Relaxed structures from a DFT study of Sn on Rh's site at the 1/2⟨110⟩ 60° dislocation in Rh (Fm-3m)

They can include metastable forms and reference structures, such as a clean host or a free molecule. Learned potentials proposed many of the starting structures, and made any amorphous part.

The defect in the dipole's cell (Rh629Sn), relaxed in PBEsol with the first 420 atoms held:
630
Lattice="40.6923 0 -0.6684 1.2043 26.2167 0.6924 0 0 8.0214" pbc="T T T"
Rh 19.523 1.009 -0.283
Rh 39.639 9.877 -0.299
Rh 29.058 0.848 -0.168
Rh 24.29 0.858 -0.246
Rh 25.884 3.016 -0.175
Rh 21.156 3.115 -0.21
Rh 22.783 5.244 -0.15
Rh 38.204 7.618 -0.202
Rh 35.098 9.699 -0.171
Rh 36.579 11.949 -0.233
Rh 33.828 0.95 -0.06
Rh 30.61 3.037 -0.112
Rh 35.337 3.162 -0.056
Rh 27.461 5.187 -0.125
Rh 32.133 5.243 -0.098
Rh 36.815 5.379 -0.078
Rh 33.62 7.463 -0.122
Rh 38.6 1.124 0.007
Rh 40.088 3.338 0.003
Rh 2.021 7.829 0.24
Rh 33.509 24.956 0.602
Rh 0.868 5.543 0.703
Rh 35.343 20.712 0.672
Rh 36.815 22.917 0.705
Rh 38.303 25.131 0.701
Rh 2.701 1.299 0.774
Rh 40.088 20.876 0.786
Rh 41.566 23.092 0.764
Rh 7.524 1.367 0.937
Rh 4.237 3.482 0.891
Rh 40.325 14.306 0.942
Rh 38.699 18.637 0.91
Rh 17.13 1.117 1.041
Rh 12.33 1.321 1.006
Rh 9.119 3.534 1.036
Rh 40.47 7.722 1.049
Rh 38.845 12.043 1.031
Rh 37.264 16.377 1.008
Rh 26.672 0.838 1.121
Rh 21.91 0.917 1.071
Rh 23.523 3.05 1.142
Rh 18.78 3.206 1.115
Rh 13.991 3.427 1.091
Rh 5.761 5.64 1.101
Rh 37.373 9.78 1.11
Rh 35.793 14.118 1.095
Rh 31.446 0.884 1.229
Rh 28.246 3.013 1.191
Rh 25.124 5.201 1.198
Rh 29.797 5.202 1.227
Rh 20.435 5.313 1.179
Rh 34.471 5.305 1.249
Rh 15.682 5.508 1.171
Rh 10.679 5.668 1.161
Rh 31.317 7.41 1.23
Rh 35.918 7.533 1.186
Rh 13.092 7.872 1.235
Rh 32.817 9.634 1.207
Rh 34.31 11.87 1.167
Rh 36.211 1.033 1.312
Rh 32.972 3.09 1.255
Rh 37.709 3.246 1.306
Rh 39.172 5.462 1.281
Rh 8.712 7.89 1.279
Rh 14.644 9.988 1.295
Rh 10.167 10.113 1.344
Rh 4.257 7.856 1.431
Rh 5.706 10.07 1.444
Rh 7.198 12.293 1.428
Rh 11.697 12.292 1.371
Rh 13.247 14.443 1.402
Rh 8.709 14.504 1.432
Rh 2.382 25.305 1.436
Rh 2.685 12.212 1.54
Rh 4.172 14.444 1.496
Rh 1.112 16.556 1.548
Rh 5.676 16.668 1.478
Rh 10.244 16.691 1.451
Rh 2.59 18.792 1.498
Rh 7.199 18.879 1.478
Rh 11.812 18.861 1.483
Rh 4.077 21.012 1.474
Rh 13.427 21.012 1.526
Rh 8.749 21.069 1.501
Rh 5.6 23.218 1.488
Rh 7.151 25.407 1.544
Rh 1.209 9.975 1.613
Rh 15.054 23.141 1.586
Rh 10.326 23.24 1.551
Rh 11.919 25.398 1.622
Rh 16.687 25.248 1.658
Rh 31.1 24.913 1.846
Rh 34.413 22.821 1.972
Rh 35.906 25.035 1.999
Rh 0.304 1.219 2.051
Rh 1.797 3.434 2.077
Rh 37.731 20.793 2.1
Rh 39.194 23.009 2.075
Rh 40.692 25.222 2.07
Rh 5.11 1.342 2.204
Rh 40.986 18.722 2.196
Rh 9.931 1.367 2.315
Rh 6.673 3.512 2.323
Rh 3.327 5.594 2.303
Rh 41.111 12.137 2.288
Rh 39.531 16.474 2.272
Rh 36.434 18.532 2.334
Rh 24.29 0.858 2.428
Rh 19.523 1.009 2.391
Rh 14.732 1.227 2.363
Rh 16.392 3.313 2.441
Rh 11.568 3.517 2.406
Rh 39.639 9.877 2.374
Rh 36.579 11.949 2.441
Rh 38.059 14.212 2.351
Rh 35.003 16.28 2.438
Rh 29.058 0.848 2.506
Rh 25.884 3.016 2.499
Rh 21.156 3.115 2.464
Rh 22.783 5.244 2.524
Rh 27.461 5.187 2.549
Rh 18.073 5.403 2.511
Rh 13.223 5.612 2.504
Rh 8.193 5.663 2.482
Rh 38.204 7.618 2.472
Rh 35.098 9.699 2.502
Rh 33.828 0.95 2.613
Rh 30.61 3.037 2.562
Rh 35.337 3.162 2.617
Rh 32.133 5.243 2.576
Rh 36.815 5.379 2.596
Rh 33.62 7.463 2.552
Rh 15.296 7.746 2.563
Rh 10.905 7.923 2.589
Rh 38.6 1.124 2.681
Rh 40.088 3.338 2.677
Rh 6.492 7.859 2.666
Rh 7.936 10.096 2.723
Rh 12.404 10.082 2.652
Rh 9.446 12.31 2.731
Rh 4.946 12.263 2.812
Rh 6.442 14.485 2.795
Rh 10.978 14.492 2.751
Rh 3.393 16.621 2.843
Rh 7.96 16.694 2.798
Rh 12.528 16.655 2.783
Rh 4.893 18.845 2.82
Rh 9.506 18.885 2.816
Rh 1.739 20.95 2.801
Rh 6.413 21.054 2.822
Rh 3.238 23.165 2.794
Rh 4.764 25.371 2.82
Rh 2.021 7.829 2.913
Rh 3.464 10.04 2.855
Rh 1.901 14.385 2.884
Rh 11.086 21.055 2.852
Rh 7.963 23.243 2.859
Rh 12.687 23.206 2.908
Rh 9.538 25.418 2.928
Rh 14.3 25.339 2.979
Rh 35.343 20.712 3.346
Rh 33.509 24.956 3.276
Rh 2.701 1.299 3.447
Rh 0.868 5.543 3.376
Rh 36.815 22.917 3.379
Rh 41.566 23.092 3.438
Rh 38.303 25.131 3.375
Rh 40.088 20.876 3.459
Rh 7.524 1.367 3.611
Rh 4.237 3.482 3.565
Rh 40.325 14.306 3.616
Rh 38.699 18.637 3.584
Rh 21.91 0.917 3.744
Rh 17.13 1.117 3.714
Rh 12.33 1.321 3.679
Rh 9.119 3.534 3.71
Rh 40.47 7.722 3.722
Rh 38.845 12.043 3.705
Rh 37.264 16.377 3.682
Rh 26.672 0.838 3.795
Rh 23.523 3.05 3.816
Rh 18.78 3.206 3.788
Rh 13.991 3.427 3.765
Rh 15.682 5.508 3.845
Rh 5.761 5.64 3.775
Rh 10.679 5.668 3.835
Rh 37.373 9.78 3.784
Rh 34.31 11.87 3.84
Rh 35.793 14.118 3.769
Rh 31.446 0.884 3.903
Rh 28.247 3.013 3.864
Rh 32.972 3.09 3.929
Rh 25.124 5.201 3.871
Rh 29.797 5.202 3.901
Rh 20.435 5.313 3.852
Rh 34.471 5.305 3.923
Rh 31.317 7.41 3.904
Rh 35.918 7.533 3.86
Rh 13.092 7.872 3.909
Rh 32.817 9.634 3.881
Rh 36.211 1.033 3.985
Rh 37.709 3.246 3.98
Rh 39.172 5.462 3.955
Rh 8.712 7.89 3.953
Rh 14.644 9.988 3.969
Rh 10.167 10.113 4.018
Rh 11.697 12.292 4.044
Rh 4.257 7.856 4.105
Rh 5.706 10.07 4.117
Rh 7.198 12.293 4.102
Rh 13.247 14.443 4.076
Rh 8.709 14.504 4.106
Rh 10.244 16.691 4.125
Rh 4.077 21.012 4.148
Rh 2.382 25.305 4.11
Rh 2.685 12.212 4.213
Rh 4.172 14.444 4.17
Rh 1.112 16.556 4.222
Rh 5.676 16.668 4.152
Rh 2.59 18.792 4.172
Rh 7.199 18.879 4.152
Rh 11.812 18.861 4.156
Rh 13.427 21.012 4.2
Rh 8.749 21.069 4.175
Rh 5.6 23.218 4.161
Rh 10.326 23.24 4.225
Rh 7.151 25.407 4.217
Rh 1.209 9.975 4.286
Rh 15.054 23.141 4.26
Rh 16.687 25.248 4.332
Rh 11.919 25.398 4.295
Rh 31.1 24.913 4.519
Rh 34.413 22.821 4.646
Rh 0.304 1.219 4.725
Rh 39.194 23.009 4.749
Rh 35.906 25.035 4.672
Rh 40.692 25.222 4.744
Rh 1.797 3.434 4.751
Rh 37.731 20.793 4.774
Rh 5.11 1.342 4.877
Rh 39.531 16.474 4.946
Rh 40.986 18.722 4.87
Rh 14.732 1.227 5.036
Rh 9.931 1.367 4.989
Rh 6.672 3.512 4.996
Rh 3.327 5.594 4.977
Rh 39.639 9.877 5.048
Rh 41.111 12.137 4.962
Rh 38.059 14.212 5.025
Rh 36.434 18.532 5.008
Rh 24.29 0.858 5.102
Rh 19.523 1.009 5.065
Rh 21.156 3.115 5.138
Rh 16.392 3.313 5.115
Rh 11.568 3.517 5.079
Rh 38.204 7.618 5.146
Rh 36.579 11.949 5.114
Rh 35.003 16.28 5.112
Rh 29.058 0.848 5.18
Rh 25.884 3.016 5.173
Rh 30.61 3.037 5.236
Rh 22.783 5.244 5.198
Rh 27.461 5.187 5.223
Rh 32.133 5.243 5.25
Rh 18.073 5.403 5.184
Rh 13.223 5.612 5.177
Rh 8.193 5.663 5.156
Rh 33.62 7.463 5.226
Rh 15.296 7.746 5.237
Rh 35.098 9.699 5.176
Rh 33.828 0.95 5.287
Rh 35.337 3.162 5.291
Rh 40.088 3.338 5.35
Rh 36.815 5.379 5.27
Rh 6.492 7.859 5.34
Rh 10.905 7.923 5.263
Rh 12.404 10.082 5.325
Rh 38.6 1.124 5.354
Rh 7.936 10.096 5.397
Rh 9.446 12.31 5.404
Rh 10.978 14.492 5.425
Rh 3.464 10.04 5.529
Rh 4.946 12.263 5.486
Rh 6.442 14.485 5.469
Rh 3.393 16.621 5.517
Rh 7.96 16.694 5.472
Rh 12.528 16.655 5.456
Rh 4.893 18.845 5.494
Rh 9.506 18.885 5.49
Rh 1.739 20.95 5.475
Rh 6.413 21.054 5.496
Rh 11.086 21.055 5.526
Rh 3.238 23.165 5.468
Rh 7.963 23.243 5.533
Rh 4.764 25.371 5.494
Rh 2.021 7.829 5.587
Rh 1.901 14.385 5.557
Rh 12.687 23.206 5.582
Rh 9.538 25.418 5.602
Rh 14.3 25.339 5.653
Rh 33.509 24.956 5.95
Rh 0.868 5.543 6.05
Rh 35.343 20.712 6.02
Rh 38.303 25.131 6.049
Rh 2.701 1.299 6.121
Rh 40.088 20.876 6.133
Rh 36.815 22.917 6.052
Rh 41.566 23.092 6.112
Rh 4.237 3.482 6.239
Rh 7.524 1.367 6.284
Rh 40.325 14.306 6.29
Rh 38.699 18.637 6.258
Rh 21.91 0.917 6.418
Rh 17.13 1.117 6.388
Rh 12.33 1.321 6.353
Rh 13.991 3.427 6.438
Rh 9.119 3.534 6.383
Rh 5.761 5.64 6.449
Rh 40.47 7.722 6.396
Rh 38.845 12.043 6.378
Rh 35.793 14.118 6.442
Rh 37.264 16.377 6.356
Rh 26.672 0.838 6.469
Rh 23.523 3.05 6.489
Rh 28.247 3.013 6.538
Rh 18.78 3.206 6.462
Rh 25.124 5.201 6.545
Rh 20.435 5.313 6.526
Rh 15.682 5.508 6.518
Rh 10.679 5.668 6.509
Rh 35.918 7.533 6.533
Rh 37.373 9.78 6.457
Rh 34.31 11.87 6.514
Rh 31.446 0.884 6.576
Rh 32.972 3.09 6.603
Rh 29.797 5.202 6.575
Rh 34.471 5.305 6.596
Rh 39.172 5.462 6.629
Rh 31.317 7.41 6.577
Rh 8.712 7.89 6.627
Rh 13.092 7.872 6.583
Rh 32.817 9.634 6.554
Rh 14.644 9.988 6.643
Rh 36.211 1.033 6.659
Rh 37.709 3.246 6.654
Rh 10.167 10.113 6.691
Rh 11.697 12.292 6.718
Rh 4.257 7.856 6.778
Rh 5.706 10.071 6.791
Rh 7.198 12.293 6.775
Rh 4.172 14.444 6.843
Rh 13.247 14.443 6.75
Rh 8.709 14.504 6.78
Rh 5.676 16.668 6.826
Rh 10.244 16.691 6.799
Rh 2.59 18.792 6.846
Rh 7.199 18.879 6.826
Rh 11.812 18.861 6.83
Rh 4.077 21.012 6.821
Rh 8.749 21.069 6.848
Rh 5.6 23.218 6.835
Rh 2.382 25.305 6.784
Rh 2.685 12.212 6.887
Rh 1.112 16.556 6.895
Rh 13.427 21.012 6.874
Rh 15.054 23.141 6.934
Rh 10.326 23.24 6.898
Rh 7.151 25.407 6.891
Rh 1.209 9.975 6.96
Rh 16.687 25.248 7.006
Rh 11.919 25.398 6.969
Rh 31.1 24.913 7.193
Rh 34.413 22.821 7.319
Rh 35.906 25.035 7.346
Rh 0.304 1.219 7.398
Rh 1.797 3.434 7.424
Rh 37.731 20.793 7.447
Rh 39.194 23.009 7.422
Rh 40.692 25.222 7.417
Rh 40.986 18.722 7.544
Rh 5.11 1.342 7.551
Rh 41.111 12.137 7.635
Rh 39.531 16.474 7.62
Rh 14.732 1.227 7.71
Rh 9.931 1.367 7.662
Rh 6.672 3.512 7.67
Rh 3.327 5.594 7.651
Rh 38.059 14.212 7.698
Rh 36.434 18.532 7.681
Rh 16.392 3.313 7.788
Rh 11.568 3.517 7.753
Rh 8.193 5.663 7.829
Rh 35.003 16.28 7.785
Rh 18.073 5.403 7.858
Rh 13.223 5.612 7.851
Rh 15.296 7.746 7.911
Rh 10.905 7.924 7.936
Rh 6.492 7.859 8.014
Rh 12.404 10.082 7.999
Rh 7.936 10.096 8.07
Rh 9.446 12.31 8.078
Rh 6.442 14.485 8.143
Rh 10.978 14.492 8.1
Rh 7.96 16.694 8.146
Rh 12.528 16.655 8.131
Rh 1.739 20.95 8.149
Rh 3.238 23.165 8.142
Rh 3.464 10.04 8.202
Rh 4.946 12.263 8.16
Rh 1.901 14.385 8.232
Rh 3.393 16.621 8.191
Rh 4.893 18.845 8.168
Rh 9.506 18.885 8.164
Rh 6.413 21.054 8.171
Rh 11.086 21.055 8.2
Rh 7.963 23.243 8.207
Rh 4.764 25.371 8.168
Rh 12.687 23.206 8.256
Rh 14.3 25.339 8.327
Rh 9.538 25.418 8.276
Rh 33.529 14.041 -0.163
Rh 24.398 7.392 -0.108
Rh 29.012 7.375 -0.103
Rh 19.804 7.521 -0.113
Rh 25.969 9.555 -0.078
Rh 30.536 9.585 -0.103
Rh 21.405 9.657 -0.066
Rh 27.504 11.748 -0.059
Rh 32.041 11.81 -0.121
Rh 29.017 13.96 -0.052
Rh 22.964 11.8 -0.027
Rh 24.524 13.922 0.018
Rh 26.078 16.143 0.049
Rh 21.538 16.281 0.106
Rh 27.517 18.36 0.103
Rh 23.109 18.449 0.173
Rh 25.523 20.605 0.225
Rh 30.448 20.616 0.273
Rh 27.094 22.724 0.342
Rh 22.213 22.843 0.286
Rh 23.88 24.941 0.371
Rh 28.687 24.89 0.439
Rh 31.971 22.773 0.482
Rh 34.193 18.426 1.138
Rh 22.096 7.444 1.226
Rh 26.706 7.368 1.234
Rh 17.535 7.624 1.224
Rh 28.254 9.557 1.25
Rh 31.271 13.989 1.236
Rh 32.751 16.214 1.197
Rh 23.682 9.591 1.266
Rh 19.138 9.756 1.275
Rh 25.241 11.739 1.301
Rh 29.772 11.767 1.252
Rh 20.701 11.894 1.317
Rh 16.196 12.116 1.34
Rh 26.771 13.939 1.321
Rh 28.298 16.156 1.331
Rh 22.263 14.037 1.356
Rh 17.761 14.251 1.382
Rh 23.807 16.184 1.424
Rh 19.306 16.391 1.441
Rh 14.803 16.589 1.444
Rh 29.73 18.401 1.388
Rh 25.313 18.334 1.458
Rh 20.902 18.512 1.498
Rh 16.4 18.733 1.49
Rh 18.136 20.855 1.54
Rh 28.013 20.591 1.57
Rh 22.986 20.68 1.561
Rh 24.645 22.752 1.647
Rh 19.814 22.947 1.61
Rh 32.882 20.661 1.742
Rh 29.535 22.743 1.726
Rh 26.281 24.891 1.735
Rh 21.474 25.036 1.688
Rh 33.528 14.041 2.51
Rh 24.399 7.39 2.566
Rh 29.013 7.375 2.571
Rh 19.805 7.523 2.56
Rh 25.968 9.561 2.597
Rh 30.536 9.585 2.571
Rh 21.405 9.664 2.606
Rh 16.886 9.868 2.619
Rh 27.51 11.744 2.615
Rh 22.966 11.81 2.645
Rh 32.04 11.809 2.554
Rh 29.023 13.953 2.62
Rh 30.51 16.182 2.607
Rh 31.961 18.399 2.621
Rh 18.446 12.001 2.666
Rh 13.948 12.222 2.691
Rh 24.52 13.958 2.675
Rh 20.011 14.139 2.708
Rh 15.508 14.36 2.73
Rh 26.055 16.14 2.705
Rh 21.563 16.275 2.758
Rh 17.071 16.498 2.777
Rh 23.117 18.407 2.82
Rh 27.508 18.36 2.774
Rh 18.665 18.638 2.83
Rh 14.113 18.809 2.824
Rh 25.515 20.591 2.891
Rh 30.449 20.616 2.947
Rh 20.527 20.755 2.882
Rh 15.775 20.944 2.872
Rh 17.429 23.051 2.936
Rh 27.089 22.721 3.015
Rh 22.219 22.841 2.959
Rh 23.879 24.942 3.045
Rh 19.078 25.141 3.01
Rh 28.685 24.889 3.113
Rh 31.972 22.773 3.156
Rh 34.193 18.426 3.812
Rh 22.096 7.444 3.899
Rh 26.705 7.368 3.906
Rh 17.534 7.624 3.897
Rh 23.682 9.592 3.939
Rh 28.254 9.557 3.925
Rh 19.138 9.756 3.947
Rh 29.772 11.767 3.929
Rh 31.271 13.989 3.912
Rh 32.751 16.214 3.868
Rh 25.241 11.739 3.959
Rh 20.7 11.894 3.993
Rh 16.196 12.116 4.014
Rh 26.774 13.938 3.983
Rh 22.263 14.035 4.032
Rh 23.813 16.174 4.045
Rh 28.299 16.155 3.99
Rh 17.76 14.25 4.057
Rh 19.307 16.389 4.101
Rh 14.803 16.589 4.116
Rh 25.311 18.334 4.146
Rh 29.727 18.4 4.06
Rh 20.906 18.511 4.158
Rh 16.4 18.733 4.166
Rh 28.012 20.591 4.243
Rh 22.978 20.68 4.218
Rh 18.136 20.855 4.215
Rh 24.64 22.754 4.319
Rh 19.815 22.947 4.285
Rh 32.882 20.661 4.415
Rh 29.535 22.743 4.4
Rh 26.279 24.891 4.409
Rh 21.475 25.036 4.361
Rh 24.398 7.392 5.24
Rh 29.012 7.375 5.245
Rh 19.804 7.521 5.234
Rh 30.536 9.585 5.245
Rh 32.041 11.81 5.227
Rh 33.528 14.042 5.184
Rh 25.969 9.556 5.271
Rh 21.404 9.658 5.278
Rh 16.885 9.866 5.293
Rh 27.504 11.748 5.29
Rh 22.964 11.8 5.316
Rh 18.443 12.001 5.338
Rh 24.528 13.916 5.322
Rh 29.017 13.96 5.295
Rh 30.516 16.184 5.281
Rh 31.959 18.401 5.295
Rh 13.948 12.222 5.364
Rh 20.008 14.135 5.382
Rh 15.509 14.359 5.404
Rh 26.08 16.136 5.355
Rh 21.538 16.274 5.413
Rh 27.513 18.359 5.444
Rh 17.064 16.499 5.451
Rh 23.116 18.447 5.482
Rh 18.672 18.632 5.502
Rh 14.112 18.808 5.498
Rh 15.774 20.944 5.546
Rh 25.523 20.609 5.557
Rh 30.448 20.615 5.621
Rh 20.529 20.75 5.556
Rh 22.212 22.843 5.636
Rh 17.429 23.051 5.61
Rh 27.094 22.726 5.689
Rh 23.878 24.941 5.719
Rh 19.078 25.141 5.684
Rh 31.971 22.773 5.83
Rh 28.687 24.89 5.786
Rh 32.751 16.214 6.543
Rh 34.192 18.426 6.486
Rh 22.096 7.444 6.573
Rh 26.706 7.368 6.581
Rh 17.535 7.623 6.571
Rh 23.683 9.595 6.613
Rh 28.253 9.559 6.598
Rh 19.139 9.756 6.622
Rh 25.236 11.75 6.643
Rh 29.772 11.768 6.601
Rh 31.269 13.989 6.584
Rh 20.692 11.873 6.665
Rh 16.197 12.117 6.688
Rh 26.766 13.945 6.665
Rh 22.242 13.987 6.702
Rh 17.762 14.253 6.73
Sn 23.809 16.171 6.744
Rh 28.286 16.159 6.674
Rh 29.726 18.398 6.734
Rh 19.318 16.387 6.781
Rh 14.803 16.589 6.791
Rh 25.333 18.384 6.818
Rh 20.914 18.508 6.837
Rh 16.402 18.733 6.838
Rh 28.012 20.592 6.916
Rh 22.997 20.669 6.897
Rh 18.136 20.854 6.888
Rh 24.643 22.752 6.994
Rh 19.815 22.945 6.958
Rh 21.475 25.034 7.035
Rh 32.882 20.661 7.089
Rh 29.536 22.744 7.073
Rh 26.281 24.891 7.083
Rh 16.886 9.867 7.966
Rh 18.444 12.001 8.014
Rh 13.948 12.222 8.038
Rh 30.516 16.183 7.952
Rh 31.959 18.401 7.969
Rh 20.009 14.136 8.056
Rh 15.509 14.358 8.077
Rh 17.065 16.499 8.123
Rh 18.671 18.633 8.176
Rh 14.112 18.808 8.172
Rh 20.53 20.75 8.23
Rh 15.774 20.944 8.22
Rh 17.429 23.051 8.284
Rh 19.078 25.141 8.357
